Relaxed point defects in ZnAl2Te2Se2 (C2)

Each is one defect in a periodic cell, named by the atoms that it adds and removes. Nearby atoms may have rearranged, and its site needn't be the most stable one. Unless it was free, the lattice is the bulk crystal's, which may come from another functional.

One interstitial Al atom (Al15Se14Te14Zn7, charge +2, atomic moments summing to 0.4 μB), loosely relaxed in r2SCAN+rVV10:
50
Lattice="8.3632 5.6256 4.0673 8.3632 -5.6256 4.0673 4.1511 0 -12.1284" pbc="T T T"
Te 10.415 -4.019 -8.234
Al 4.088 -0.045 -8.075
Zn 8.51 -0.034 -8.073
Te 6.283 1.502 -8.084
Te 10.518 1.605 -7.857
Al 10.264 -2.685 -6.015
Al 14.649 -2.348 -6.008
Se 8.257 -1.376 -6.002
Se 12.324 -1.347 -6.037
Al 14.648 3.002 -6.007
Se 12.565 4.222 -5.986
Te 10.426 1.606 -4.162
Zn 4.217 0.03 -4.011
Al 8.37 0.006 -4.004
Zn 20.796 -0.021 -3.954
Al 16.728 0.021 -3.928
Zn 12.516 0.09 -3.877
Te 10.465 -4.02 -3.808
Te 6.313 1.599 -3.832
Te 14.658 1.579 -3.825
Al 6.324 -2.612 -1.999
Se 8.404 -1.405 -2.045
Se 16.756 -1.388 -1.981
Al 10.459 3.02 -1.966
Se 12.545 4.235 -2.015
Al 14.66 -2.529 -1.879
Se 4.24 -1.397 -1.944
Se 12.555 -1.4 -1.916
Se 8.376 4.224 -1.923
Te 6.326 1.598 -0.151
Te 10.478 -4.035 -0.117
Te 14.635 1.598 -0.119
Al 4.338 -0.048 0.047
Zn 8.432 0.017 -0.006
Al 12.572 0.024 0.054
Zn 16.719 0.034 0.115
Te 10.509 1.597 0.215
Al 10.492 -2.527 1.989
Se 4.221 -1.41 2.021
Se 12.597 -1.397 2.026
Se 8.522 4.253 2.039
Se 8.391 -1.394 2.093
Al 6.515 2.942 2.054
Te 10.485 1.585 3.937
Al 8.419 0.021 4.037
Zn 12.629 0.102 3.979
Te 10.51 -4.121 4.122
Al 16.775 0.006 4.107
Te 14.722 1.61 4.272
Se 12.819 -1.343 6.141

Se in place of one Al atom (Al13Se15Te14Zn7, charge +3), relaxed in r2SCAN+rVV10:
49
Lattice="8.3632 5.6256 4.0673 8.3632 -5.6256 4.0673 4.1511 0 -12.1284" pbc="T T T"
Te 10.382 -3.887 -8.709
Zn 8.315 0.086 -8.175
Te 6.216 1.657 -8.248
Al 4.169 0.059 -7.965
Te 10.42 1.593 -7.881
Se 12.463 -1.397 -6.095
Se 10.414 -2.674 -6.045
Se 16.645 -1.454 -5.982
Se 8.374 -1.37 -5.98
Al 14.462 3.108 -6.023
Se 12.403 4.407 -5.981
Te 10.447 1.593 -4.208
Zn 4.307 -0.111 -4.059
Al 16.691 0.057 -4.101
Al 8.424 0.006 -3.904
Zn 12.52 0.05 -3.906
Te 6.336 1.546 -3.934
Te 14.615 1.627 -3.845
Te 10.471 -3.894 -3.301
Al 14.767 -2.513 -1.994
Se 16.827 -1.224 -2.021
Al 10.477 2.98 -1.994
Se 8.348 4.137 -1.996
Se 12.592 4.158 -2.043
Al 6.282 -2.519 -1.867
Se 4.177 -1.401 -1.935
Se 8.374 -1.351 -1.912
Se 12.649 -1.353 -1.881
Te 10.462 -4.209 -0.255
Te 6.201 1.656 -0.191
Al 4.15 0.066 -0.016
Zn 8.356 0.198 0.029
Te 14.677 1.639 0.046
Al 12.57 0.089 0.057
Zn 16.781 0.076 0.15
Te 10.507 1.667 0.234
Al 10.446 -2.474 1.891
Se 4.059 -1.345 1.941
Se 8.338 -1.354 1.968
Se 12.561 -1.389 1.969
Al 6.236 2.985 2.033
Se 8.351 4.157 2.032
Zn 8.273 -5.546 3.979
Te 10.405 -4.003 4.003
Al 8.304 0.013 3.963
Te 10.379 1.566 3.968
Al 16.699 -0.174 4.08
Zn 12.414 -0.079 4.098
Te 14.611 1.433 4.338

Se in place of one Al atom (Al13Se15Te14Zn7, charge +1), relaxed in r2SCAN+rVV10:
49
Lattice="8.3632 5.6256 4.0673 8.3632 -5.6256 4.0673 4.1511 0 -12.1284" pbc="T T T"
Te 10.401 -3.931 -8.359
Te 6.248 1.64 -8.24
Al 4.196 0.038 -8.084
Zn 8.299 0.011 -8.028
Te 10.456 1.521 -7.876
Se 12.867 -1.41 -6.102
Se 10.423 -2.474 -6.028
Se 7.982 -1.406 -5.983
Se 16.732 -1.377 -5.956
Al 14.569 3.06 -6.043
Se 12.479 4.295 -6.009
Te 10.401 1.523 -4.208
Zn 12.565 0.019 -4.064
Zn 4.207 0.015 -4.041
Al 8.275 -0.001 -4.02
Al 16.673 0.047 -4.012
Te 6.261 1.639 -3.858
Te 14.615 1.643 -3.843
Te 10.46 -3.953 -3.744
Se 12.492 4.256 -2.063
Al 14.65 -2.56 -1.978
Se 4.187 -1.377 -1.956
Se 8.334 -1.362 -2.01
Se 12.576 -1.345 -1.957
Se 16.742 -1.328 -2.02
Al 10.435 2.986 -2.038
Se 8.36 4.222 -1.989
Al 6.265 -2.574 -1.924
Te 10.423 -4.087 -0.184
Te 6.238 1.628 -0.137
Al 4.178 0.032 0.009
Al 12.524 0.03 0.035
Zn 8.363 0.09 0.022
Te 14.599 1.612 -0.035
Zn 16.701 0.054 0.056
Te 10.476 1.639 0.187
Al 10.446 -2.579 1.981
Se 4.127 -1.351 1.992
Se 12.525 -1.38 2
Se 8.35 4.22 2.035
Se 8.379 -1.366 2.051
Al 6.276 2.983 2.083
Te 10.447 1.623 3.906
Zn 8.363 -5.557 4.048
Al 16.721 -0.059 4.093
Al 8.426 -0.008 4.064
Zn 12.509 0.006 4.084
Te 10.471 -4.006 4.166
Te 14.652 1.536 4.311

Te in place of one Zn atom (Al14Se14Te15Zn6, charge +2), relaxed in r2SCAN+rVV10:
49
Lattice="8.3632 5.6256 4.0673 8.3632 -5.6256 4.0673 4.1511 0 -12.1284" pbc="T T T"
Se 8.326 -1.36 -10.054
Te 10.325 -3.916 -8.261
Te 6.235 1.634 -8.23
Zn 8.351 0.112 -7.999
Al 4.199 0.066 -7.865
Te 10.466 1.691 -7.914
Se 12.562 -1.347 -6.096
Al 10.474 -2.503 -5.961
Se 8.362 -1.37 -6.003
Al 14.658 2.976 -5.947
Se 12.523 4.093 -5.609
Te 10.448 1.581 -4.169
Al 16.65 -0.081 -4.026
Al 8.353 0.024 -4.011
Zn 12.549 0.021 -3.98
Zn 4.178 0.073 -3.96
Te 10.461 -4.006 -3.857
Te 6.297 1.617 -3.863
Te 14.685 1.584 -3.774
Se 8.361 4.237 -2.099
Al 6.253 -2.588 -2.023
Al 14.632 -2.58 -1.971
Se 4.139 -1.418 -1.957
Se 8.334 -1.392 -2.049
Se 16.742 -1.405 -2.037
Al 10.448 3.035 -2
Se 12.546 -1.392 -1.948
Se 12.533 4.24 -1.899
Te 6.19 1.587 -0.231
Te 10.424 -4.01 -0.137
Te 14.582 1.612 -0.129
Al 4.233 -0.091 0.028
Zn 8.329 0.023 -0.02
Al 12.524 0.022 0.017
Zn 16.709 0.079 -0.031
Te 10.431 1.584 0.171
Se 8.371 4.089 1.621
Al 6.231 2.973 1.95
Al 10.404 -2.508 1.968
Se 12.512 -1.369 2.011
Se 8.319 -1.345 2.098
Al 16.692 0.059 3.868
Te 10.413 1.689 3.92
Zn 12.523 0.11 4.006
Al 8.363 0.072 4.067
Te 8.354 5.524 4.064
Te 14.649 1.62 4.232
Te 10.552 -3.936 4.263
Se 12.568 -1.356 6.06

Te in place of one Zn atom (Al14Se14Te15Zn6, charge +1, atomic moments summing to 0.6 μB), relaxed in r2SCAN+rVV10:
49
Lattice="8.3632 5.6256 4.0673 8.3632 -5.6256 4.0673 4.1511 0 -12.1284" pbc="T T T"
Se 8.341 -1.357 -10.081
Te 10.269 -3.861 -8.31
Te 6.267 1.651 -8.227
Te 12.076 5.246 -8.073
Zn 8.363 0.088 -8.027
Al 4.227 0.087 -7.869
Te 10.479 1.654 -7.94
Se 12.559 -1.352 -6.095
Al 10.476 -2.515 -5.997
Se 8.366 -1.37 -6.004
Al 14.666 3.004 -5.936
Se 12.545 4.09 -5.559
Te 10.412 1.577 -4.164
Al 8.34 0.015 -4.002
Zn 12.513 0.028 -4.001
Al 16.65 -0.016 -4.034
Zn 4.161 0.084 -3.954
Te 10.479 -3.992 -3.873
Te 6.297 1.625 -3.865
Te 14.633 1.573 -3.784
Se 16.774 -1.371 -2.051
Se 8.383 4.259 -2.094
Al 6.241 -2.572 -2.027
Al 14.673 -2.566 -1.971
Se 4.139 -1.402 -1.962
Se 8.33 -1.392 -2.043
Se 12.582 -1.381 -1.951
Al 10.463 3.041 -2.001
Se 12.542 4.262 -1.895
Te 6.224 1.541 -0.214
Te 10.44 -3.972 -0.125
Te 14.601 1.618 -0.132
Al 4.171 -0.022 0.01
Zn 8.363 0.019 0.012
Al 12.549 0.016 0.025
Zn 16.733 0.086 -0.036
Te 10.465 1.584 0.167
Se 8.37 4.116 1.602
Al 6.243 2.978 1.93
Se 12.545 -1.362 2.016
Al 10.464 -2.572 2.071
Se 8.382 -1.363 2.105
Al 16.718 0.097 3.867
Te 10.423 1.691 3.935
Zn 12.537 0.1 4.019
Al 8.386 0.055 4.061
Te 14.657 1.634 4.222
Te 10.516 -3.984 4.278
Se 12.58 -1.344 6.078

Te in place of one Al atom (Al13Se14Te15Zn7, charge +3), loosely relaxed in r2SCAN+rVV10:
49
Lattice="8.3632 5.6256 4.0673 8.3632 -5.6256 4.0673 4.1511 0 -12.1284" pbc="T T T"
Te 10.389 -3.934 -8.782
Zn 8.313 0.108 -8.183
Te 6.203 1.664 -8.248
Al 4.178 0.045 -7.964
Te 10.418 1.61 -7.884
Se 12.557 -1.325 -6.097
Te 10.419 -2.778 -6.048
Se 16.629 -1.459 -5.999
Se 8.291 -1.308 -5.963
Al 14.479 3.112 -6.022
Se 12.41 4.394 -5.979
Te 10.45 1.606 -4.2
Al 16.679 0.039 -4.118
Zn 4.292 -0.093 -4.048
Al 8.405 0.048 -3.886
Zn 12.538 0.085 -3.892
Te 6.313 1.577 -3.92
Te 14.642 1.646 -3.84
Te 10.46 -3.921 -3.29
Al 14.753 -2.512 -1.994
Se 16.822 -1.237 -2.036
Al 10.486 2.984 -1.988
Se 8.358 4.131 -1.997
Se 12.596 4.165 -2.029
Al 6.291 -2.52 -1.891
Se 4.186 -1.404 -1.937
Se 12.636 -1.35 -1.892
Se 8.382 -1.349 -1.923
Te 10.441 -4.214 -0.187
Te 6.204 1.648 -0.191
Al 4.155 0.057 -0.014
Zn 8.356 0.185 0.034
Te 14.667 1.631 0.026
Al 12.562 0.074 0.061
Zn 16.749 0.053 0.138
Te 10.505 1.66 0.232
Al 10.432 -2.493 1.924
Se 8.33 -1.352 1.987
Se 12.545 -1.399 1.977
Se 4.078 -1.345 1.952
Al 6.223 2.984 2.026
Se 8.342 4.142 2.032
Zn 8.306 -5.567 3.975
Te 10.413 -4.006 4.047
Al 8.318 0.05 3.954
Te 10.398 1.593 3.958
Al 16.706 -0.189 4.083
Zn 12.417 -0.073 4.087
Te 14.623 1.418 4.281

Te in place of one Al atom (Al13Se14Te15Zn7, charge +2, atomic moments summing to 0.6 μB), relaxed in r2SCAN+rVV10:
49
Lattice="8.3632 5.6256 4.0673 8.3632 -5.6256 4.0673 4.1511 0 -12.1284" pbc="T T T"
Te 10.41 -3.995 -8.55
Te 6.204 1.668 -8.257
Zn 8.283 0.084 -8.098
Al 4.195 0.021 -8.028
Te 10.437 1.566 -7.874
Se 12.823 -1.303 -6.109
Te 10.425 -2.573 -6.036
Se 16.682 -1.416 -5.996
Se 8.024 -1.297 -5.96
Al 14.552 3.081 -6.029
Se 12.459 4.313 -5.986
Te 10.419 1.572 -4.216
Al 16.668 0.018 -4.058
Zn 4.224 -0.026 -4.028
Zn 12.558 0.078 -3.979
Al 8.311 0.063 -3.943
Te 6.254 1.64 -3.866
Te 14.645 1.651 -3.833
Te 10.453 -3.988 -3.521
Al 14.675 -2.541 -1.986
Se 8.355 -1.359 -1.989
Se 16.767 -1.313 -2.031
Al 10.465 2.976 -2.011
Se 8.366 4.172 -1.985
Se 12.543 4.213 -2.028
Al 6.28 -2.565 -1.931
Se 4.191 -1.396 -1.946
Se 12.586 -1.347 -1.94
Te 10.423 -4.14 -0.172
Te 6.23 1.625 -0.166
Al 4.18 0.031 0.004
Al 12.537 0.041 0.043
Zn 8.362 0.111 0.024
Te 14.626 1.612 -0.034
Zn 16.701 0.028 0.089
Te 10.485 1.635 0.207
Al 10.438 -2.554 1.971
Se 8.361 -1.36 2.039
Se 12.53 -1.394 1.99
Se 4.125 -1.346 1.993
Al 6.245 2.975 2.049
Se 8.339 4.172 2.02
Te 10.454 1.65 3.908
Zn 8.362 -5.604 4.022
Al 8.405 0.064 3.996
Te 10.449 -4.026 4.129
Al 16.711 -0.111 4.087
Zn 12.482 -0.014 4.07
Te 14.646 1.492 4.279

Zn in place of one Se atom (Al14Se13Te14Zn8, charge +2), relaxed in r2SCAN+rVV10:
49
Lattice="8.3632 5.6256 4.0673 8.3632 -5.6256 4.0673 4.1511 0 -12.1284" pbc="T T T"
Se 8.22 -1.304 -10.067
Te 6.194 1.502 -8.268
Te 10.331 -3.959 -8.23
Al 4.155 -0.203 -8.092
Zn 8.347 0.086 -7.951
Te 10.553 1.734 -7.842
Se 12.571 -1.349 -6.057
Al 10.513 -2.592 -6.009
Se 8.423 -1.381 -5.979
Se 16.691 -1.344 -6.016
Al 14.6 2.989 -5.946
Zn 11.745 3.355 -5.752
Al 8.308 0.026 -4.034
Zn 12.599 -0.022 -3.955
Al 16.686 0.009 -4.024
Zn 4.155 0.103 -4.005
Te 10.488 1.595 -4.028
Te 10.514 -4.152 -3.912
Te 6.292 1.638 -3.845
Te 14.627 1.622 -3.756
Se 8.378 -1.361 -2.065
Se 16.701 -1.4 -2.059
Al 14.599 -2.659 -2.007
Al 6.276 -2.554 -2.027
Se 4.18 -1.364 -1.982
Se 8.349 4.238 -1.984
Se 12.543 -1.416 -1.929
Al 10.445 3.08 -1.859
Se 12.549 4.211 -1.943
Te 10.425 -3.957 -0.147
Te 6.223 1.578 -0.093
Te 14.616 1.6 -0.113
Al 4.149 0.003 0.006
Zn 8.354 0.037 0.022
Al 12.557 0.004 0.048
Zn 16.69 0.023 0.027
Te 10.468 1.568 0.242
Se 8.382 4.253 1.871
Al 6.266 3.104 2.009
Al 10.453 -2.552 2.056
Se 12.538 -1.355 2.055
Se 8.36 -1.349 2.117
Zn 8.348 -5.232 3.479
Te 10.427 1.722 3.921
Al 16.711 0.085 3.984
Al 8.437 0.037 4.084
Zn 12.561 0.116 4.064
Te 14.661 1.678 4.241
Te 10.451 -4 4.257

Zn in place of one Se atom (Al14Se13Te14Zn8, charge -2), relaxed in r2SCAN+rVV10:
49
Lattice="8.3632 5.6256 4.0673 8.3632 -5.6256 4.0673 4.1511 0 -12.1284" pbc="T T T"
Te 10.311 -3.873 -8.33
Te 6.152 1.562 -8.207
Al 3.951 -0.092 -8.096
Zn 8.336 0.109 -8.116
Te 10.541 1.636 -7.918
Al 10.398 -2.599 -6.071
Se 12.49 -1.387 -6.091
Zn 12.493 4.319 -6.081
Se 16.784 -1.424 -5.963
Se 8.361 -1.302 -6.024
Al 14.5 3.033 -6.022
Te 10.507 1.61 -4.138
Zn 20.614 -0.109 -3.985
Al 8.388 0.048 -4.033
Zn 12.605 0.015 -4.021
Al 16.78 -0.004 -3.986
Zn 4.167 0.077 -3.947
Te 14.709 1.517 -3.852
Te 6.324 1.621 -3.871
Te 10.384 -3.84 -3.797
Se 8.387 4.271 -2.06
Al 6.23 -2.563 -2.012
Al 14.691 -2.604 -2.016
Se 16.807 -1.413 -2.003
Se 8.3 -1.331 -2.03
Al 10.476 3.063 -1.966
Se 4.16 -1.353 -1.917
Se 12.605 -1.385 -1.942
Se 12.495 4.312 -1.893
Te 10.436 -3.983 -0.129
Te 6.203 1.596 -0.123
Te 14.58 1.632 -0.126
Al 12.542 0.011 0.023
Zn 8.314 0.059 0.039
Zn 16.764 0.118 -0.023
Al 4.092 0.045 0.075
Te 10.454 1.58 0.179
Se 8.406 4.28 1.855
Se 4.171 -1.357 1.997
Se 12.569 -1.43 1.957
Al 6.369 3.056 2.022
Al 10.455 -2.599 2.077
Se 8.377 -1.377 2.075
Te 10.551 1.485 3.944
Al 16.74 0.02 3.984
Zn 12.603 -0.068 4.066
Al 8.436 0.006 4.066
Te 10.354 -4.056 4.197
Te 14.666 1.585 4.197

Zn in place of one Se atom (Al14Se13Te14Zn8, charge -4), relaxed in r2SCAN+rVV10:
49
Lattice="8.3632 5.6256 4.0673 8.3632 -5.6256 4.0673 4.1511 0 -12.1284" pbc="T T T"
Te 10.35 -3.957 -8.341
Te 6.227 1.702 -8.186
Al 4.119 0.015 -8.085
Zn 8.271 0.053 -8.127
Al 12.554 0.007 -8.028
Te 10.462 1.561 -7.99
Zn 12.132 5.329 -7.836
Al 10.32 -2.614 -6.137
Se 8.258 -1.397 -6.106
Se 16.765 -1.445 -5.95
Se 12.348 -1.326 -6.043
Se 4.265 -1.136 -5.89
Al 14.512 3.005 -5.91
Zn 12.429 4.144 -5.853
Te 10.868 2.351 -4.518
Al 8.864 -0.221 -4.022
Al 16.697 0.064 -4.006
Zn 11.355 -0.226 -3.924
Zn 4.398 0.199 -3.861
Te 14.547 1.326 -3.914
Te 6.689 1.536 -3.856
Te 10.408 -3.819 -3.831
Al 10.649 3.211 -2.123
Se 16.787 -1.297 -1.994
Se 8.482 4.327 -2.015
Al 6.137 -2.634 -1.947
Al 14.759 -2.577 -1.919
Se 8.182 -1.477 -1.917
Se 12.623 -1.428 -1.889
Se 4.113 -1.344 -1.911
Te 6.18 1.586 -0.16
Te 10.505 -4.011 -0.075
Te 14.536 1.621 -0.106
Zn 8.277 0.015 0.006
Al 12.519 -0.032 0.021
Zn 16.77 0.17 0.017
Te 10.437 1.558 -0.038
Al 4.066 0.031 0.092
Se 8.379 4.243 1.913
Se 4.187 -1.395 1.987
Se 12.538 -1.441 1.995
Al 6.336 3.033 1.996
Al 10.441 -2.637 2.125
Se 8.396 -1.363 2.092
Te 10.509 1.511 3.928
Zn 12.53 -0.091 4.108
Al 16.786 0.008 4.054
Te 10.295 -4.117 4.244
Te 14.636 1.496 4.237

Zn in place of one Se atom (Al14Se13Te14Zn8, charge +1, atomic moments summing to 0.4 μB), loosely relaxed in r2SCAN+rVV10:
49
Lattice="8.3632 5.6256 4.0673 8.3632 -5.6256 4.0673 4.1511 0 -12.1284" pbc="T T T"
Se 8.211 -1.358 -10.079
Te 6.134 1.539 -8.252
Te 10.34 -4.006 -8.183
Al 3.99 -0.049 -8.02
Zn 8.302 0.101 -8.032
Te 10.525 1.695 -7.856
Se 12.539 -1.359 -6.068
Al 14.538 2.929 -6.06
Al 10.464 -2.565 -5.997
Se 16.723 -1.389 -6.006
Se 8.389 -1.335 -6.007
Zn 12.082 3.612 -5.634
Al 8.353 0.066 -4.055
Te 10.528 1.649 -4.11
Zn 12.601 0 -3.968
Al 16.684 -0.032 -4.014
Zn 4.189 0.087 -3.955
Te 10.387 -3.961 -3.804
Te 6.313 1.647 -3.836
Te 14.661 1.596 -3.812
Se 8.357 -1.335 -2.073
Al 6.278 -2.567 -2.026
Al 14.589 -2.642 -2.001
Se 16.685 -1.408 -2.032
Se 8.371 4.253 -2.003
Se 4.182 -1.382 -1.948
Se 12.53 -1.403 -1.933
Al 10.464 3.07 -1.906
Se 12.527 4.272 -1.915
Te 10.444 -3.99 -0.115
Te 6.222 1.571 -0.108
Te 14.574 1.618 -0.13
Al 4.156 -0.019 0.042
Zn 8.341 0.025 0.022
Al 12.532 0.004 0.042
Zn 16.68 0.069 0.007
Te 10.448 1.569 0.21
Se 8.397 4.222 1.89
Se 12.553 -1.403 2.013
Al 6.286 3.044 2.03
Al 10.454 -2.574 2.074
Se 8.36 -1.382 2.101
Zn 8.354 -5.276 3.518
Te 10.492 1.573 3.863
Al 16.735 0.049 3.999
Al 8.41 0.023 4.069
Zn 12.605 0.027 4.053
Te 14.678 1.633 4.232
Te 10.451 -4.017 4.281

Zn in place of one Se atom (Al14Se13Te14Zn8, charge -1, atomic moments summing to 0.5 μB), relaxed in r2SCAN+rVV10:
49
Lattice="8.3632 5.6256 4.0673 8.3632 -5.6256 4.0673 4.1511 0 -12.1284" pbc="T T T"
Te 10.446 -4.05 -8.217
Te 6.139 1.575 -8.201
Zn 8.302 0.1 -8.092
Al 3.924 0.001 -7.995
Te 10.501 1.634 -7.913
Al 14.538 3.047 -6.186
Se 12.503 -1.385 -6.086
Al 10.426 -2.612 -6.037
Se 16.744 -1.41 -5.983
Se 8.378 -1.332 -6.03
Zn 12.511 4.397 -5.969
Te 10.484 1.635 -4.17
Al 8.38 0.049 -4.046
Zn 12.587 0.045 -4.028
Al 16.723 0.025 -4.019
Zn 4.171 0.074 -3.937
Te 6.318 1.625 -3.855
Te 14.67 1.612 -3.936
Te 10.353 -3.819 -3.739
Al 6.236 -2.581 -2.018
Al 14.669 -2.598 -1.998
Se 12.594 -1.368 -1.961
Se 16.75 -1.359 -2.024
Se 8.29 -1.326 -2.038
Al 10.461 3.053 -1.972
Se 8.382 4.276 -2.041
Se 4.161 -1.372 -1.918
Se 12.487 4.306 -1.887
Te 10.434 -3.998 -0.118
Te 6.229 1.602 -0.145
Te 14.562 1.63 -0.145
Zn 8.324 0.043 0.041
Al 12.531 0.004 0.022
Zn 16.735 0.13 -0.003
Al 4.164 0.018 0.066
Te 10.449 1.569 0.17
Se 8.393 4.217 1.852
Se 4.18 -1.383 2.011
Se 12.55 -1.431 1.971
Al 6.315 3.036 2.018
Al 10.443 -2.61 2.079
Se 8.36 -1.4 2.083
Te 10.514 1.481 3.85
Al 16.73 0.028 4.002
Zn 8.387 5.474 3.986
Al 8.395 -0.002 4.061
Zn 12.602 -0.047 4.056
Te 10.432 -4.055 4.239
Te 14.659 1.596 4.224

Zn in place of one Se atom (Al14Se13Te14Zn8, charge -3, atomic moments summing to 0.5 μB), relaxed in r2SCAN+rVV10:
49
Lattice="8.3632 5.6256 4.0673 8.3632 -5.6256 4.0673 4.1511 0 -12.1284" pbc="T T T"
Te 10.499 -4.123 -8.226
Te 6.211 1.705 -8.187
Zn 8.226 0.03 -8.112
Al 12.512 -0.005 -8.037
Al 4.066 0.108 -8.001
Te 10.419 1.558 -7.999
Zn 12.493 5.287 -7.879
Al 10.365 -2.618 -6.122
Se 8.277 -1.44 -6.121
Al 14.476 3.007 -6.1
Se 16.725 -1.424 -5.964
Se 12.377 -1.313 -6.03
Se 4.259 -1.143 -5.893
Zn 12.347 4.18 -5.737
Te 10.843 2.31 -4.508
Al 8.845 -0.25 -4.027
Al 16.68 0.106 -4.041
Te 14.558 1.452 -3.993
Zn 11.327 -0.283 -3.893
Zn 4.402 0.2 -3.863
Te 6.698 1.528 -3.865
Te 10.382 -3.782 -3.788
Al 10.634 3.207 -2.117
Se 16.758 -1.239 -2.016
Se 8.469 4.325 -1.997
Al 6.131 -2.639 -1.949
Al 14.762 -2.574 -1.915
Se 8.169 -1.471 -1.914
Se 12.632 -1.419 -1.889
Se 4.104 -1.35 -1.92
Te 6.207 1.597 -0.166
Te 10.503 -4.019 -0.059
Te 14.526 1.623 -0.109
Zn 8.291 0.011 0.018
Al 12.515 -0.03 0.026
Zn 16.753 0.178 0.04
Te 10.438 1.554 -0.045
Al 4.129 0.018 0.074
Se 8.377 4.205 1.916
Se 4.127 -1.414 1.982
Se 12.526 -1.436 2.008
Al 6.293 3.039 1.995
Al 10.427 -2.626 2.116
Se 8.364 -1.386 2.095
Te 10.47 1.503 3.828
Zn 12.531 -0.067 4.099
Al 16.775 0.019 4.069
Te 10.372 -4.098 4.266
Te 14.627 1.515 4.26

Zn in place of one Te atom (Al14Se14Te13Zn8, charge +2), relaxed in r2SCAN+rVV10:
49
Lattice="8.3632 5.6256 4.0673 8.3632 -5.6256 4.0673 4.1511 0 -12.1284" pbc="T T T"
Se 8.267 -1.375 -10.083
Te 6.214 1.598 -8.431
Te 10.4 -3.988 -8.281
Al 4.108 0.03 -8.092
Zn 12.04 5.324 -8.052
Zn 8.348 0.074 -8.04
Te 10.398 1.665 -7.93
Zn 14.547 -2.792 -7.049
Se 12.494 -1.321 -6.123
Al 14.579 2.968 -6.099
Al 10.411 -2.618 -6.04
Se 8.345 -1.382 -6.039
Se 12.527 4.231 -5.986
Te 10.411 1.642 -4.221
Al 8.368 0.023 -4.059
Zn 4.175 0.097 -4.05
Al 16.643 0.042 -4.047
Zn 12.499 0.089 -3.951
Te 6.302 1.62 -4.016
Te 14.609 1.641 -3.868
Te 10.423 -4.018 -3.841
Al 6.337 -2.669 -2.115
Al 14.607 -2.552 -2.119
Se 8.377 -1.391 -2.096
Se 16.699 -1.376 -2.106
Se 4.227 -1.47 -2.03
Se 12.501 -1.418 -1.995
Al 10.453 3.055 -2.021
Se 12.53 4.293 -2.037
Se 8.374 4.273 -1.944
Te 6.234 1.592 -0.271
Te 14.583 1.538 -0.209
Al 4.704 -0.413 0.007
Al 12.512 -0.052 0.026
Zn 8.43 0.002 -0.028
Zn 16.689 0.008 0.015
Te 10.488 1.599 0.143
Te 10.431 -4.022 0.275
Se 12.529 -1.402 2.038
Al 6.198 2.96 1.957
Se 8.282 4.174 1.975
Se 8.354 -1.349 2.076
Al 10.431 -2.57 2.53
Te 10.413 1.626 3.833
Zn 12.584 0.134 3.938
Al 8.314 0.082 3.984
Al 16.739 0.036 4.107
Te 14.689 1.651 4.205
Se 12.519 -1.324 6.025

Zn in place of one Te atom (Al14Se14Te13Zn8, charge -2), relaxed in r2SCAN+rVV10:
49
Lattice="8.3632 5.6256 4.0673 8.3632 -5.6256 4.0673 4.1511 0 -12.1284" pbc="T T T"
Te 6.231 1.579 -8.385
Te 10.356 -4.124 -8.209
Al 4.176 -0.029 -8.089
Zn 8.358 0.006 -8.125
Te 10.417 1.638 -7.954
Zn 12.703 -5.431 -7.895
Se 12.472 -1.411 -6.167
Al 10.398 -2.651 -6.094
Se 8.358 -1.363 -6.022
Al 14.624 3.05 -6
Se 12.487 4.128 -5.891
Te 10.383 1.599 -4.179
Zn 12.477 -0.001 -4.104
Al 16.661 -0.031 -4.064
Al 8.324 0.009 -4.029
Te 6.253 1.598 -3.954
Te 10.483 -4.031 -3.86
Zn 4.098 0.048 -3.928
Te 14.583 1.53 -3.879
Al 14.6 -2.629 -2.091
Se 16.661 -1.399 -2.058
Al 6.277 -2.565 -2.006
Se 8.368 -1.353 -2.049
Se 12.542 -1.375 -2.002
Al 10.458 3.064 -2.009
Se 8.392 4.289 -1.957
Se 12.517 4.303 -1.981
Se 4.236 -1.356 -1.899
Te 6.278 1.586 -0.199
Te 14.665 1.647 -0.151
Zn 16.729 0.04 0.025
Zn 8.396 0.138 0.003
Al 12.595 0.051 -0.02
Te 10.41 -3.976 0.108
Al 4.076 0.117 0.156
Te 10.539 1.652 0.161
Se 12.55 -1.301 1.942
Al 6.282 3.034 1.943
Se 8.345 -1.276 2.012
Se 8.295 4.284 2.037
Se 4.251 -1.499 2.063
Al 10.434 -2.494 2.434
Te 10.42 1.628 3.93
Al 8.33 0.043 4.004
Zn 12.558 0.061 4.008
Zn 10.489 -4.14 4.145
Al 16.749 0.024 4.145
Te 14.672 1.615 4.225
Se 12.527 -1.411 6.056

Zn in place of one Te atom (Al14Se14Te13Zn8, charge +1, atomic moments summing to 0.4 μB), relaxed in r2SCAN+rVV10:
49
Lattice="8.3632 5.6256 4.0673 8.3632 -5.6256 4.0673 4.1511 0 -12.1284" pbc="T T T"
Se 8.278 -1.369 -10.059
Te 6.21 1.606 -8.433
Te 10.409 -3.992 -8.286
Al 4.106 0.033 -8.091
Zn 8.345 0.053 -8.073
Zn 12.06 5.332 -8.036
Te 10.39 1.666 -7.935
Zn 14.555 -2.787 -7.059
Se 12.472 -1.316 -6.122
Al 14.622 3.009 -6.087
Al 10.398 -2.618 -6.045
Se 8.342 -1.371 -6.044
Se 12.532 4.224 -5.974
Te 10.405 1.648 -4.225
Al 8.36 0.028 -4.066
Zn 4.16 0.075 -3.994
Zn 12.484 0.078 -3.969
Al 16.637 0.052 -4.047
Te 6.287 1.622 -4.031
Te 14.59 1.629 -3.876
Te 10.416 -4.013 -3.84
Al 6.294 -2.622 -2.106
Al 14.595 -2.547 -2.125
Se 8.373 -1.383 -2.121
Se 16.692 -1.375 -2.111
Se 4.22 -1.435 -2.01
Se 12.488 -1.413 -1.998
Al 10.452 3.046 -2.013
Se 8.386 4.277 -1.959
Se 12.512 4.31 -2.027
Te 6.132 1.713 -0.299
Te 14.574 1.533 -0.182
Zn 8.241 0.047 -0.065
Al 12.478 -0.028 0.016
Zn 16.682 0.01 0.012
Al 5.304 -0.741 0.057
Te 10.419 1.567 0.127
Te 10.414 -4.014 0.267
Al 6.213 2.958 1.942
Se 12.494 -1.389 2.016
Se 8.299 4.175 2
Se 8.339 -1.319 2.08
Al 10.404 -2.562 2.526
Zn 12.574 0.116 3.945
Te 10.428 1.644 3.851
Al 8.322 0.102 3.991
Al 16.741 0.015 4.114
Te 14.686 1.615 4.185
Se 12.521 -1.322 6.046
